Relaxed structures from a DFT study of the etch step (*Ge)SiH2F + H(g) → *Ge• + SiH3F(g) (H• breaking the last Si-Ge back bond, from the Si side) on Ge(111), with one H on each top Ge atom

They can include metastable forms, forms that only their symmetry keeps from distorting, and reference structures, such as a clean host or a free molecule. Many lattices were held, and may come from another functional. Learned potentials proposed many of the starting structures, and made any amorphous part.

A slab (1 F, 54 Ge, 20 H and 1 Si atoms, net moment 1 μB), relaxed in r2SCAN+rVV10 with the first 27 atoms held:
76
Lattice="11.9997 0 0 -5.9999 10.3921 0 0 0 27.5" pbc="T T F"
H 0 0 6
H 4 0 6
H 8 0 6
H -2 3.464 6
H 2 3.464 6
H 6 3.464 6
H -4 6.928 6
H 0 6.928 6
H 4 6.928 6
Ge 0 0 7.541
Ge 4 0 7.541
Ge 8 0 7.541
Ge -2 3.464 7.541
Ge 2 3.464 7.541
Ge 6 3.464 7.541
Ge -4 6.928 7.541
Ge 0 6.928 7.541
Ge 4 6.928 7.541
Ge 0 2.309 8.358
Ge 4 2.309 8.358
Ge 8 2.309 8.358
Ge -2 5.773 8.358
Ge 2 5.773 8.358
Ge 6 5.773 8.358
Ge -4 9.237 8.358
Ge 0 9.237 8.358
Ge 4 9.237 8.358
Ge 0.001 2.309 10.796
Ge 4.003 2.299 10.793
Ge 8.002 2.304 10.795
Ge -1.997 5.767 10.797
Ge 2.001 5.768 10.801
Ge 6.001 5.765 10.798
Ge -3.994 9.236 10.79
Ge -0.001 9.234 10.793
Ge 3.999 9.234 10.798
Ge 6.004 1.148 11.613
Ge 2.002 1.15 11.609
Ge 10.003 1.151 11.617
Ge 0.003 4.614 11.627
Ge 4.002 4.609 11.615
Ge 8.004 4.611 11.616
Ge -1.997 8.076 11.609
Ge 2.001 8.077 11.616
Ge 6.004 8.077 11.598
Ge 2.004 1.153 14.049
Ge -1.994 8.076 14.049
Ge 6.005 8.079 14.048
Ge 6.002 1.149 14.054
Ge 10.003 1.152 14.06
Ge 0.005 4.616 14.074
Ge 4 4.614 14.071
Ge 8.003 4.613 14.059
Ge 2.001 8.078 14.071
Ge 6.005 3.456 14.844
Ge -3.994 6.925 14.833
Ge 4.01 6.927 14.824
Ge -5.992 10.387 14.833
Ge -1.998 10.384 14.833
Ge 2.004 10.39 14.846
Ge -1.997 3.46 14.851
Ge 2.003 3.454 14.856
Ge 0 6.926 14.858
H 8.001 0.004 16.397
H 2.01 3.429 16.404
H 6.013 3.445 16.395
H 9.998 3.454 16.401
H -3.992 6.931 16.384
H -0.021 6.941 16.405
H -5.983 10.382 16.384
H -1.996 10.383 16.384
F 2.477 6.107 17.641
H 4.98 6.038 17.865
H 3.849 8.197 17.894
Si 3.776 6.778 18.302
H 3.609 6.669 19.768

A slab (1 F, 54 Ge, 20 H and 1 Si atoms, net moment 1 μB), relaxed in r2SCAN+rVV10 with the first 27 atoms held:
76
Lattice="11.9997 0 0 -5.9999 10.3921 0 0 0 27.5" pbc="T T F"
H 0 0 6
H 4 0 6
H 8 0 6
H -2 3.464 6
H 2 3.464 6
H 6 3.464 6
H -4 6.928 6
H 0 6.928 6
H 4 6.928 6
Ge 0 0 7.541
Ge 4 0 7.541
Ge 8 0 7.541
Ge -2 3.464 7.541
Ge 2 3.464 7.541
Ge 6 3.464 7.541
Ge -4 6.928 7.541
Ge 0 6.928 7.541
Ge 4 6.928 7.541
Ge 0 2.309 8.358
Ge 4 2.309 8.358
Ge 8 2.309 8.358
Ge -2 5.773 8.358
Ge 2 5.773 8.358
Ge 6 5.773 8.358
Ge -4 9.237 8.358
Ge 0 9.237 8.358
Ge 4 9.237 8.358
Ge 0.006 2.31 10.796
Ge 4.008 2.308 10.793
Ge 8.007 2.308 10.795
Ge -1.992 5.771 10.796
Ge 2.004 5.77 10.796
Ge 6.007 5.772 10.795
Ge -3.992 9.238 10.794
Ge 0.006 9.236 10.793
Ge 4.006 9.237 10.795
Ge 2.008 1.154 11.611
Ge 6.008 1.152 11.612
Ge 10.007 1.153 11.615
Ge 0.007 4.616 11.627
Ge 4.007 4.616 11.61
Ge 8.008 4.617 11.614
Ge -1.992 8.08 11.611
Ge 2.007 8.08 11.609
Ge 6.007 8.082 11.608
Ge 6.01 8.08 14.049
Ge 2.011 1.156 14.053
Ge 6.007 1.152 14.054
Ge 10.007 1.153 14.057
Ge 0.01 4.616 14.073
Ge 4.007 4.615 14.052
Ge 8.011 4.614 14.057
Ge -1.987 8.079 14.053
Ge 2.007 8.078 14.051
Ge 6.01 3.461 14.841
Ge -3.988 6.925 14.837
Ge 4.011 6.925 14.847
Ge -5.988 10.39 14.836
Ge -1.991 10.388 14.84
Ge 2.009 10.387 14.841
Ge -1.991 3.459 14.853
Ge 2.012 3.46 14.857
Ge 0.011 6.926 14.856
H 2.022 3.447 16.405
H 6.009 3.454 16.392
H 9.999 3.453 16.403
H -3.99 6.927 16.388
H 0.007 6.939 16.404
H -5.986 10.383 16.387
H -1.99 10.386 16.39
H 2.006 10.386 16.391
Si 3.97 6.888 17.225
F 2.644 6.094 17.664
H 5.156 6.167 17.753
H 3.904 8.263 17.778
H 4.253 6.935 19.79

A slab (54 Ge and 17 H atoms, net moment 1 μB), relaxed in r2SCAN+rVV10 with the first 27 atoms held:
71
Lattice="11.9997 0 0 -5.9999 10.3921 0 0 0 27.5" pbc="T T F"
H 0 0 6
H 4 0 6
H 8 0 6
H -2 3.464 6
H 2 3.464 6
H 6 3.464 6
H -4 6.928 6
H 0 6.928 6
H 4 6.928 6
Ge 0 0 7.541
Ge 4 0 7.541
Ge 8 0 7.541
Ge -2 3.464 7.541
Ge 2 3.464 7.541
Ge 6 3.464 7.541
Ge -4 6.928 7.541
Ge 0 6.928 7.541
Ge 4 6.928 7.541
Ge 0 2.309 8.358
Ge 4 2.309 8.358
Ge 8 2.309 8.358
Ge -2 5.773 8.358
Ge 2 5.773 8.358
Ge 6 5.773 8.358
Ge -4 9.237 8.358
Ge 0 9.237 8.358
Ge 4 9.237 8.358
Ge 0.001 2.31 10.792
Ge 4.004 2.314 10.793
Ge 8.005 2.308 10.792
Ge -1.997 5.771 10.792
Ge 2.006 5.775 10.797
Ge 6 5.775 10.795
Ge -3.999 9.237 10.793
Ge 0.012 9.231 10.794
Ge 4.006 9.231 10.797
Ge 2.001 1.159 11.61
Ge 5.998 1.153 11.609
Ge 9.999 1.153 11.625
Ge 0 4.621 11.626
Ge 3.999 4.628 11.637
Ge 7.998 4.621 11.621
Ge -1.999 8.088 11.61
Ge 2.008 8.08 11.642
Ge 5.996 8.08 11.642
Ge 2.003 1.155 14.045
Ge 6.011 1.154 14.044
Ge -1.992 8.078 14.046
Ge 10.005 1.149 14.065
Ge 0.01 4.619 14.067
Ge 8.002 4.621 14.061
Ge 4.005 4.694 14.088
Ge 2.078 8.038 14.094
Ge 5.936 8.041 14.093
Ge 4.004 0.001 14.823
Ge -1.999 3.465 14.847
Ge 2.022 3.47 14.833
Ge 5.984 3.469 14.829
Ge 0.018 6.942 14.833
Ge 7.989 6.944 14.832
Ge 1.998 10.37 14.832
Ge 6.006 10.374 14.833
Ge 4.002 6.924 15.153
H 0.017 0.018 16.383
H 4.005 0.001 16.373
H 7.989 0.014 16.383
H 1.998 3.445 16.383
H 6.01 3.445 16.379
H -2 3.465 16.397
H -3.976 6.929 16.382
H -0.018 6.932 16.383

A slab (54 Ge and 17 H atoms, net moment 1 μB), relaxed in r2SCAN+rVV10 with the first 27 atoms held:
71
Lattice="11.9997 0 0 -5.9999 10.3921 0 0 0 27.5" pbc="T T F"
H 0 0 6
H 4 0 6
H 8 0 6
H -2 3.464 6
H 2 3.464 6
H 6 3.464 6
H -4 6.928 6
H 0 6.928 6
H 4 6.928 6
Ge 0 0 7.541
Ge 4 0 7.541
Ge 8 0 7.541
Ge -2 3.464 7.541
Ge 2 3.464 7.541
Ge 6 3.464 7.541
Ge -4 6.928 7.541
Ge 0 6.928 7.541
Ge 4 6.928 7.541
Ge 0 2.309 8.358
Ge 4 2.309 8.358
Ge 8 2.309 8.358
Ge -2 5.773 8.358
Ge 2 5.773 8.358
Ge 6 5.773 8.358
Ge -4 9.237 8.358
Ge 0 9.237 8.358
Ge 4 9.237 8.358
Ge 0 2.31 10.794
Ge 4 2.305 10.794
Ge 8.001 2.31 10.794
Ge -1.999 5.773 10.794
Ge 2.001 5.773 10.799
Ge 6 5.772 10.798
Ge -3.997 9.239 10.794
Ge -0.002 9.239 10.794
Ge 4 9.237 10.798
Ge 2.001 1.154 11.611
Ge 6.002 1.154 11.612
Ge 10.001 1.155 11.614
Ge 0.001 4.618 11.615
Ge 4.001 4.617 11.617
Ge 8.002 4.618 11.614
Ge -1.999 8.082 11.612
Ge 2.003 8.081 11.618
Ge 6.001 8.081 11.614
Ge 2.001 1.153 14.052
Ge 6.001 1.154 14.053
Ge 10.001 1.154 14.057
Ge 0.001 4.619 14.058
Ge 4 4.621 14.076
Ge 8.001 4.618 14.057
Ge -1.998 8.083 14.053
Ge 2.005 8.08 14.077
Ge 5.997 8.079 14.071
Ge 0.003 0 14.844
Ge 4.002 -0.001 14.84
Ge 8.001 0.002 14.846
Ge -1.998 3.463 14.845
Ge 1.999 3.459 14.847
Ge 6.004 3.46 14.846
Ge -3.995 6.927 14.845
Ge -0.001 6.927 14.847
Ge 4.003 6.925 14.865
H 0.011 0.009 16.394
H 7.999 0.013 16.396
H 1.995 3.446 16.397
H 6.016 3.448 16.396
H -1.996 3.461 16.395
H -3.981 6.924 16.395
H -0.012 6.924 16.397
H -1.995 10.39 16.39
